Relaxed structures: P41212 SiO2(100) on P-4m2 AlGaAs2(100) [zincblende (110)]

2 cells of SiO2(100) on 3 of AlGaAs2(100), with [001] along [011]; the film is strained by +1.2% and −1.1% in the plane and −0.2% along its normal. The learned potential PET-MAD placed the film on the substrate, for up to three pairs of terminations. DFT then relaxed up to 6 Å on each side of the interface, with the rest of the substrate held and the rest of the film rigid, and the same atoms of each slab alone.

The interface (18 Al, 36 As, 18 Ga, 64 O and 32 Si atoms), relaxed in r2SCAN+rVV10:
168
Lattice="3.9959 5.6719 0 -7.9918 5.6719 0 0 0 56" pbc="T T F"
As -2.001 4.082 6.812
As 1.995 4.082 6.812
As -2.001 9.754 6.812
Ga -3.999 5.254 7.503
Ga -0.003 5.254 7.503
Ga -3.999 10.925 7.503
Al -1.998 2.846 8.943
Al 1.998 2.847 8.943
Al -1.998 8.518 8.943
As -0.002 1.431 9.061
As -3.998 7.103 9.061
As -0.002 7.103 9.061
As -1.995 4.216 11.015
As 2.001 4.216 11.015
As -1.995 9.888 11.015
Ga -3.992 5.654 11.059
Ga 0.003 5.654 11.059
Ga -3.992 11.325 11.059
As 0 1.421 13.037
Al -1.998 2.836 13.037
Al 1.998 2.836 13.037
As -3.996 7.093 13.037
As 0 7.093 13.037
Al -1.998 8.508 13.037
Ga 0 0 15.035
As -1.998 4.251 15.035
As 1.998 4.251 15.035
Ga -3.996 5.672 15.035
Ga 0 5.672 15.035
As -1.998 9.923 15.035
As 0 1.421 17.033
Al -1.998 2.836 17.033
Al 1.998 2.836 17.033
As -3.996 7.093 17.033
As 0 7.093 17.033
Al -1.998 8.508 17.033
Ga 0 0 19.031
As -1.998 4.251 19.031
As 1.998 4.251 19.031
Ga -3.996 5.672 19.031
Ga 0 5.672 19.031
As -1.998 9.923 19.031
As 0 1.421 21.029
Al -1.998 2.836 21.029
Al 1.998 2.836 21.029
As -3.996 7.093 21.029
As 0 7.093 21.029
Al -1.998 8.508 21.029
Ga 0 0 23.027
As -1.998 4.251 23.027
As 1.998 4.251 23.027
Ga -3.996 5.672 23.027
Ga 0 5.672 23.027
As -1.998 9.923 23.027
As -0.015 1.42 24.993
Al -1.952 2.88 25.049
As -4.031 7.069 25.023
As 0.042 7.122 25.035
Al -2.009 8.446 24.989
Al 1.958 2.861 25.056
Ga -3.996 5.458 26.876
As -2.105 9.905 26.919
Ga -0.051 0.041 26.995
As 1.951 4.249 27.096
As -1.876 4.276 27.08
Ga 0.021 5.827 27.117
As -4.012 6.973 28.734
Al -6.151 8.244 28.935
As 0.051 7.605 28.983
Al -2.29 8.751 29.038
Al -1.502 2.887 29.101
As 0.008 1.02 29.161
O -3.986 5.884 30.229
O -0.569 3.786 30.311
O 2.146 3.506 30.567
Si -4.018 9.335 30.913
Si -0.14 6.794 31.118
Si 0.66 3.991 31.321
O -1.681 6.446 31.442
O 0.84 5.576 31.568
Si -3.285 6.483 31.573
O -3.827 7.991 31.831
O -3.91 10.587 31.925
O 0.309 8.074 32.006
O 0.451 3.24 32.745
O -3.623 5.618 32.87
Si -3.638 11.065 33.439
Si -3.524 2.618 33.596
O -0.585 0.997 33.697
O -6.099 5.838 33.72
O -2.021 3.17 33.849
Si -0.508 2.594 33.9
O -4.659 3.641 34.121
Si -4.636 5.251 34.059
O 0.157 6.91 34.368
O -3.996 9.824 34.391
O 0.044 2.872 35.388
O -4.082 5.763 35.476
Si -0.006 6.479 35.911
Si -4.002 9.315 35.911
O 0.983 5.22 36.107
O -3.013 8.056 36.107
O -1.496 5.959 36.248
O -5.492 8.795 36.248
Si 0.986 3.641 36.443
Si -3.01 6.477 36.443
O 0.443 7.706 36.858
O -3.552 10.542 36.858
O 0.534 3.387 37.969
O -3.462 6.223 37.969
Si -3.472 2.548 38.384
Si -7.468 5.384 38.384
O -0.466 0.97 38.581
O -4.462 3.806 38.581
O -1.983 3.069 38.721
O -5.979 5.905 38.721
Si -0.469 2.55 38.916
Si -4.465 5.386 38.916
O 0.074 6.993 39.331
O -3.922 9.829 39.331
O -0.016 2.803 40.442
O -4.012 5.638 40.442
Si -0.006 6.479 40.857
Si -4.002 9.315 40.857
O 0.983 5.22 41.053
O -3.013 8.056 41.053
O -1.496 5.959 41.194
O -5.492 8.795 41.194
Si 0.986 3.641 41.389
Si -3.01 6.477 41.389
O 0.443 7.706 41.804
O -3.552 10.542 41.804
O 0.534 3.387 42.914
O -3.462 6.223 42.914
Si -3.472 2.548 43.329
Si -7.468 5.384 43.329
O -0.466 0.97 43.527
O -4.462 3.806 43.527
O -1.983 3.069 43.667
O -5.979 5.905 43.667
Si -0.469 2.55 43.862
Si -4.465 5.386 43.862
O 0.074 6.993 44.276
O -3.922 9.829 44.276
O -0.024 2.819 45.401
O -4.02 5.655 45.401
Si 0.006 6.518 45.817
Si -3.99 9.354 45.817
O 0.995 5.249 46.013
O -3.001 8.085 46.013
O -1.487 5.966 46.133
O -5.483 8.802 46.133
Si 1.015 3.675 46.31
Si -2.981 6.511 46.31
O 0.453 7.777 46.708
O -3.543 10.613 46.708
O 0.468 3.357 47.831
O -3.528 6.193 47.831
Si -0.73 2.435 48.27
Si -4.726 5.271 48.27
Si 0.353 8.008 48.353
Si -3.643 10.844 48.353
O -0.567 0.906 48.471
O -4.563 3.741 48.471
O -2.113 3.073 48.605
O -6.109 5.908 48.605
O -0.073 6.809 49.186
O -4.069 9.645 49.186

The strained slab of P41212 SiO2(100) alone (64 O and 32 Si atoms), relaxed in r2SCAN+rVV10:
96
Lattice="3.9959 5.6719 0 -7.9918 5.6719 0 0 0 32" pbc="T T F"
O -0.27 2.64 6.815
O -4.268 5.492 6.819
O 0.955 5.106 7.329
O -3.024 7.954 7.347
O -5.575 8.721 7.348
O -1.589 5.874 7.35
Si 0.793 3.421 7.571
Si -0.098 6.223 7.567
Si -3.205 6.269 7.578
Si -4.085 9.066 7.571
O 0.374 7.643 8.045
O -3.619 10.487 8.05
O 0.65 3.394 9.23
O -3.346 6.236 9.236
Si -3.449 2.578 9.564
Si -7.445 5.417 9.569
O -0.46 0.97 9.781
O -1.953 3.082 9.841
O -4.451 3.806 9.774
O -5.948 5.92 9.848
Si -0.434 2.563 10.079
Si -4.43 5.399 10.081
O 0.107 6.982 10.479
O -3.89 9.82 10.48
O -0.048 2.799 11.634
O -4.045 5.632 11.636
Si -0.007 6.474 12.015
Si -4.003 9.31 12.015
O 0.982 5.215 12.211
O -3.014 8.051 12.211
O -1.497 5.953 12.353
O -5.492 8.789 12.353
Si 0.985 3.636 12.547
Si -3.011 6.471 12.547
O 0.443 7.7 12.963
O -3.553 10.536 12.963
O 0.533 3.381 14.073
O -3.463 6.217 14.073
Si -3.473 2.542 14.488
Si -7.469 5.378 14.488
O -0.467 0.965 14.686
O -4.463 3.8 14.686
O -1.983 3.063 14.825
O -5.979 5.899 14.825
Si -0.47 2.545 15.02
Si -4.466 5.381 15.02
O 0.073 6.988 15.435
O -3.923 9.823 15.435
O -0.017 2.797 16.547
O -4.013 5.633 16.547
Si -0.007 6.474 16.961
Si -4.003 9.31 16.961
O 0.982 5.215 17.157
O -3.014 8.051 17.157
O -1.497 5.953 17.298
O -5.492 8.789 17.298
Si 0.985 3.636 17.493
Si -3.011 6.471 17.493
O 0.443 7.7 17.908
O -3.553 10.536 17.908
O 0.533 3.381 19.019
O -3.463 6.217 19.019
Si -3.473 2.542 19.434
Si -7.469 5.378 19.434
O -0.467 0.965 19.631
O -4.463 3.8 19.631
O -1.983 3.063 19.771
O -5.979 5.899 19.771
Si -0.47 2.545 19.966
Si -4.466 5.381 19.966
O 0.073 6.988 20.381
O -3.923 9.823 20.381
O -0.025 2.814 21.505
O -4.021 5.649 21.505
Si 0.005 6.512 21.921
Si -3.991 9.348 21.921
O 0.995 5.244 22.118
O -3.001 8.08 22.118
O -1.488 5.96 22.237
O -5.484 8.796 22.237
Si 1.014 3.67 22.414
Si -2.982 6.506 22.414
O 0.452 7.772 22.812
O -3.544 10.607 22.812
O 0.467 3.351 23.935
O -3.529 6.187 23.935
Si -0.73 2.43 24.374
Si -4.726 5.266 24.374
Si 0.352 8.002 24.458
Si -3.644 10.838 24.458
O -0.568 0.9 24.576
O -4.563 3.736 24.576
O -2.114 3.067 24.71
O -6.11 5.903 24.71
O -0.074 6.803 25.29
O -4.069 9.639 25.29

The interface (18 Al, 36 As, 18 Ga, 64 O and 32 Si atoms), relaxed in r2SCAN+rVV10:
168
Lattice="3.9959 5.6719 0 -7.9918 5.6719 0 0 0 57.6" pbc="T T F"
As -2.001 4.082 6.939
As 1.995 4.082 6.939
As -2.001 9.754 6.939
Ga -3.999 5.254 7.631
Ga -0.003 5.254 7.631
Ga -3.999 10.925 7.631
Al -1.998 2.846 9.07
Al 1.998 2.847 9.07
Al -1.998 8.518 9.07
As -0.002 1.431 9.188
As -3.998 7.103 9.188
As -0.002 7.103 9.188
As -1.995 4.216 11.143
As 2.001 4.216 11.143
As -1.995 9.888 11.143
Ga -3.992 5.654 11.186
Ga 0.003 5.654 11.186
Ga -3.992 11.325 11.186
As 0 1.421 13.164
Al -1.998 2.836 13.164
Al 1.998 2.836 13.164
As -3.996 7.093 13.164
As 0 7.093 13.164
Al -1.998 8.508 13.164
Ga 0 0 15.162
As -1.998 4.251 15.162
As 1.998 4.251 15.162
Ga -3.996 5.672 15.162
Ga 0 5.672 15.162
As -1.998 9.923 15.162
As 0 1.421 17.16
Al -1.998 2.836 17.16
Al 1.998 2.836 17.16
As -3.996 7.093 17.16
As 0 7.093 17.16
Al -1.998 8.508 17.16
Ga 0 0 19.158
As -1.998 4.251 19.158
As 1.998 4.251 19.158
Ga -3.996 5.672 19.158
Ga 0 5.672 19.158
As -1.998 9.923 19.158
As 0 1.421 21.156
Al -1.998 2.836 21.156
Al 1.998 2.836 21.156
As -3.996 7.093 21.156
As 0 7.093 21.156
Al -1.998 8.508 21.156
Ga 0 0 23.154
As -1.998 4.251 23.154
As 1.998 4.251 23.154
Ga -3.996 5.672 23.154
Ga 0 5.672 23.154
As -1.998 9.923 23.154
As 0.006 7.117 25.094
Al -2.044 8.473 25.077
As 0.01 1.423 25.249
Al -1.981 2.861 25.22
As -4.014 7.046 25.151
Al -5.966 8.515 25.162
Ga -0.004 5.654 27.024
As -2.006 9.855 27.037
As 2.031 4.279 27.189
Ga -4.04 5.65 27.179
As -2.003 4.268 27.262
Ga -7.94 5.683 27.32
Al -5.851 8.169 28.836
As 0.053 7.205 28.859
Al -2.266 8.267 28.892
As -4.061 6.704 29.352
As -0.025 1.661 29.504
Al -2.146 3.165 29.51
O -2.506 9.533 30.017
O 0.41 5.862 30.076
Si 0.819 6.228 31.599
Si -2.382 9.599 31.594
Si 0.005 0.863 31.795
Si -3.423 3.484 31.793
O 2.397 6.459 31.915
O -4.838 4.29 31.965
O 0.084 7.598 32.017
O -3.361 10.772 32.111
O -2.933 8.21 32.237
O 0.367 4.951 32.462
O 0.662 1.817 32.938
O -2.576 3.899 33.108
Si -3.253 7.634 33.71
O -4.806 7.145 33.873
Si 0.703 4.753 34.03
O -2.269 6.38 33.977
Si -6.283 7.741 34.176
O 1.873 3.679 34.255
Si -2.154 4.812 34.353
O 1.162 6.164 34.652
O -2.93 8.869 34.698
O -0.665 4.325 34.75
O -6.856 7.272 35.619
O -2.971 4.616 35.714
Si 1.139 6.601 36.198
Si -2.857 9.437 36.198
O 0.15 7.86 36.394
O -3.846 10.696 36.394
O -1.367 1.45 36.535
O -5.363 4.286 36.535
Si 0.147 0.932 36.73
Si -3.849 3.768 36.73
O 0.689 5.375 37.145
O -3.307 8.211 37.145
O 0.599 1.186 38.256
O -3.397 4.022 38.256
Si 0.609 4.861 38.671
Si -3.387 7.697 38.671
O 1.599 3.603 38.868
O -2.397 6.439 38.868
O -0.881 4.34 39.008
O -4.877 7.176 39.008
Si -2.394 4.859 39.203
Si -6.39 7.695 39.203
O 1.059 6.088 39.618
O -2.937 8.924 39.618
O 1.149 1.77 40.729
O -2.847 4.606 40.729
Si 1.139 6.601 41.143
Si -2.857 9.437 41.143
O 0.15 7.86 41.34
O -3.846 10.696 41.34
O -1.367 1.45 41.481
O -5.363 4.286 41.481
Si 0.147 0.932 41.675
Si -3.849 3.768 41.675
O 0.689 5.375 42.091
O -3.307 8.211 42.091
O 0.599 1.186 43.201
O -3.397 4.022 43.201
Si 0.609 4.861 43.616
Si -3.387 7.697 43.616
O 1.599 3.603 43.814
O -2.397 6.439 43.814
O -0.881 4.34 43.954
O -4.877 7.176 43.954
Si -2.394 4.859 44.148
Si -6.39 7.695 44.148
O 1.059 6.088 44.563
O -2.937 8.924 44.563
O 1.143 1.825 45.688
O -2.853 4.661 45.688
Si 1.12 6.738 46.024
Si -2.876 9.574 46.024
O 0.069 7.944 46.109
O -3.926 10.779 46.109
O -1.395 1.573 46.385
O -5.391 4.409 46.385
Si 0.103 0.979 46.601
Si -3.893 3.815 46.601
O 0.651 5.61 47.117
O -3.345 8.446 47.117
O 0.525 1.065 48.133
O -3.47 3.901 48.133
Si 0.403 4.435 48.12
Si -3.593 7.271 48.12
O 1.578 3.443 48.355
O -2.418 6.279 48.355
O -0.982 4.202 48.756
O -4.978 7.038 48.756
Si -2.528 4.754 49.187
Si -6.524 7.59 49.187
O 1.128 2.019 50.657
O -2.868 4.855 50.657

The strained slab of P41212 SiO2(100) alone (64 O and 32 Si atoms), relaxed in r2SCAN+rVV10:
96
Lattice="3.9959 5.6719 0 -7.9918 5.6719 0 0 0 34.56" pbc="T T F"
O 1.31 6.12 6.826
O -2.464 9.027 6.907
Si 1.059 6.436 8.277
Si -2.866 9.303 8.334
O 0.022 7.7 8.74
O -3.931 10.567 8.704
O -1.55 1.367 9.147
Si -0.194 0.627 9.283
Si -4.178 3.438 9.326
O -5.535 4.197 9.314
O 0.577 5.257 9.344
O -3.448 8.117 9.338
O -3.07 4.078 10.234
O 0.85 1.286 10.25
Si 0.668 4.833 10.865
Si -3.35 7.663 10.854
O 1.736 3.626 11.101
O -2.278 6.457 11.08
O -0.764 4.298 11.405
Si -2.257 4.88 11.395
O -4.785 7.107 11.365
Si -6.267 7.717 11.396
O 1.121 6.098 11.775
O -2.903 8.917 11.783
O 1.104 1.748 12.847
O -2.899 4.583 12.839
Si 1.139 6.59 13.306
Si -2.856 9.426 13.306
O 0.15 7.849 13.502
O -3.846 10.685 13.502
O -1.367 1.438 13.643
O -5.363 4.274 13.643
Si 0.147 0.92 13.838
Si -3.849 3.756 13.838
O 0.69 5.364 14.253
O -3.306 8.199 14.253
O 0.599 1.175 15.364
O -3.397 4.011 15.364
Si 0.609 4.85 15.779
Si -3.387 7.686 15.779
O 1.599 3.591 15.976
O -2.397 6.427 15.976
O -0.88 4.328 16.116
O -4.876 7.164 16.116
Si -2.394 4.847 16.311
Si -6.39 7.683 16.311
O 1.059 6.076 16.726
O -2.937 8.912 16.726
O 1.149 1.759 17.837
O -2.846 4.595 17.837
Si 1.139 6.59 18.251
Si -2.856 9.426 18.251
O 0.15 7.849 18.448
O -3.846 10.685 18.448
O -1.367 1.438 18.589
O -5.363 4.274 18.589
Si 0.147 0.92 18.783
Si -3.849 3.756 18.783
O 0.69 5.364 19.199
O -3.306 8.199 19.199
O 0.599 1.175 20.309
O -3.397 4.011 20.309
Si 0.609 4.85 20.724
Si -3.387 7.686 20.724
O 1.599 3.591 20.922
O -2.397 6.427 20.922
O -0.88 4.328 21.061
O -4.876 7.164 21.061
Si -2.394 4.847 21.256
Si -6.39 7.683 21.256
O 1.059 6.076 21.671
O -2.937 8.912 21.671
O 1.143 1.813 22.796
O -2.853 4.649 22.796
Si 1.12 6.726 23.132
Si -2.876 9.562 23.132
O 0.07 7.932 23.217
O -3.926 10.768 23.217
O -1.395 1.561 23.493
O -5.391 4.397 23.493
Si 0.104 0.967 23.709
Si -3.892 3.803 23.709
O 0.651 5.598 24.225
O -3.345 8.434 24.225
O 0.526 1.053 25.241
O -3.47 3.889 25.241
Si 0.403 4.424 25.228
Si -3.593 7.26 25.228
O 1.578 3.431 25.463
O -2.417 6.267 25.463
O -0.982 4.191 25.864
O -4.978 7.027 25.864
Si -2.528 4.742 26.295
Si -6.524 7.578 26.295
O 1.128 2.008 27.765
O -2.868 4.843 27.765

The interface (18 Al, 36 As, 18 Ga, 64 O and 32 Si atoms), relaxed in r2SCAN+rVV10:
168
Lattice="3.9959 5.6719 0 -7.9918 5.6719 0 0 0 56" pbc="T T F"
As -0.009 1.241 6.753
As -4.005 6.913 6.753
As -0.009 6.913 6.753
Al -2.007 2.427 7.41
Al -6.002 8.099 7.41
Al -2.006 8.099 7.41
Ga 0 0.022 8.9
Ga -3.996 5.694 8.9
Ga 0 5.694 8.9
As -5.995 4.26 8.992
As -1.999 4.26 8.992
As 1.997 4.26 8.992
As -0.003 1.405 10.967
Al -2 2.828 10.992
As -3.999 7.076 10.967
As -0.003 7.076 10.967
Al -5.996 8.499 10.992
Al -2 8.499 10.992
Ga 0 0 12.977
As -1.998 4.251 12.977
As 1.998 4.251 12.977
Ga -3.996 5.672 12.977
Ga 0 5.672 12.977
As -1.998 9.923 12.977
As 0 1.421 14.976
Al -1.998 2.836 14.976
Al 1.998 2.836 14.976
As -3.996 7.093 14.976
As 0 7.093 14.976
Al -1.998 8.508 14.976
Ga 0 0 16.973
As -1.998 4.251 16.973
As 1.998 4.251 16.973
Ga -3.996 5.672 16.973
Ga 0 5.672 16.973
As -1.998 9.923 16.973
As 0 1.421 18.971
Al -1.998 2.836 18.971
Al 1.998 2.836 18.971
As -3.996 7.093 18.971
As 0 7.093 18.971
Al -1.998 8.508 18.971
Ga 0 0 20.969
As -1.998 4.251 20.969
As 1.998 4.251 20.969
Ga -3.996 5.672 20.969
Ga 0 5.672 20.969
As -1.998 9.923 20.969
As 0 1.421 22.967
Al -1.998 2.836 22.967
Al 1.998 2.836 22.967
As -3.996 7.093 22.967
As 0 7.093 22.967
Al -1.998 8.508 22.967
Ga -7.98 5.679 24.943
Ga -4.037 5.657 24.95
As 2.022 4.236 25.02
As -1.999 4.261 24.977
Ga 0.019 5.654 24.962
As -2.029 9.899 24.952
As 0.065 1.49 26.94
As -0.012 7.168 26.879
Al -2.082 8.467 26.94
Al -1.979 2.833 26.973
As -4.024 6.967 26.99
Al -5.924 8.536 27.083
Ga -3.811 11.026 28.511
As -1.94 4.373 28.908
Ga -4.286 5.348 28.884
As 1.956 4.546 28.981
Ga -0.149 6.118 29.04
As -2.131 9.482 29.121
O -4.923 6.402 30.234
O -1.469 3.4 30.389
Si 2.389 3.863 31.196
Si -1.015 6.706 31.233
O -2.623 6.579 31.459
Si -4.205 6.931 31.549
O 0.973 3.171 31.577
O -4.39 8.55 31.567
Si -0.536 3.776 31.675
O -0.383 5.366 31.92
O 2.731 5.242 31.985
O -0.541 8.015 32.066
O -4.852 6.339 32.919
O -1.152 3.131 32.983
Si 3.055 5.558 33.549
Si -0.846 8.45 33.601
O -7.408 6.093 33.742
O -1.885 9.675 33.668
Si -5.865 5.604 33.942
O 1.96 6.64 34.049
Si -1.998 2.569 34.202
O -3.445 3.264 34.238
O 2.783 4.223 34.41
O -1.363 7.16 34.429
O -5.366 5.873 35.465
O -1.325 2.907 35.603
Si 2.654 3.789 35.958
Si -1.342 6.625 35.958
O -0.352 5.366 36.154
O -4.348 8.202 36.154
O 1.165 3.269 36.295
O -2.831 6.105 36.295
Si -0.35 3.787 36.49
Si -4.346 6.623 36.49
O 3.104 5.016 36.905
O -0.892 7.852 36.905
O -0.801 3.533 38.016
O -4.797 6.368 38.016
Si 3.184 5.529 38.431
Si -0.811 8.365 38.431
O 2.194 6.788 38.628
O -1.802 9.624 38.628
O -3.318 3.215 38.768
O -7.314 6.051 38.768
Si -1.805 2.696 38.963
Si -5.801 5.532 38.963
O 2.734 4.303 39.378
O -1.262 7.139 39.378
O -1.352 2.948 40.489
O -5.348 5.784 40.489
Si 2.654 3.789 40.903
Si -1.342 6.625 40.903
O -0.352 5.366 41.1
O -4.348 8.202 41.1
O 1.165 3.269 41.241
O -2.831 6.105 41.241
Si -0.35 3.787 41.435
Si -4.346 6.623 41.435
O 3.104 5.016 41.851
O -0.892 7.852 41.851
O -0.801 3.533 42.961
O -4.797 6.368 42.961
Si 3.184 5.529 43.377
Si -0.811 8.365 43.377
O 2.194 6.788 43.574
O -1.802 9.624 43.574
O -3.318 3.215 43.714
O -7.314 6.051 43.714
Si -1.805 2.696 43.908
Si -5.801 5.532 43.908
O 2.734 4.303 44.323
O -1.262 7.139 44.323
O -1.36 2.965 45.448
O -5.356 5.801 45.448
Si 2.666 3.828 45.864
Si -1.33 6.664 45.864
O -0.34 5.395 46.06
O -4.336 8.231 46.06
O 1.173 3.276 46.18
O -2.823 6.112 46.18
Si -0.32 3.821 46.357
Si -4.316 6.657 46.357
O 3.114 5.087 46.755
O -0.882 7.923 46.755
O -0.868 3.503 47.878
O -4.864 6.339 47.878
Si -2.065 2.581 48.317
Si -6.061 5.417 48.317
Si 3.013 5.318 48.4
Si -0.983 8.153 48.4
O 2.094 6.723 48.518
O -1.902 9.559 48.518
O -3.449 3.218 48.652
O -7.444 6.054 48.652
O 2.588 4.119 49.233
O -1.408 6.955 49.233
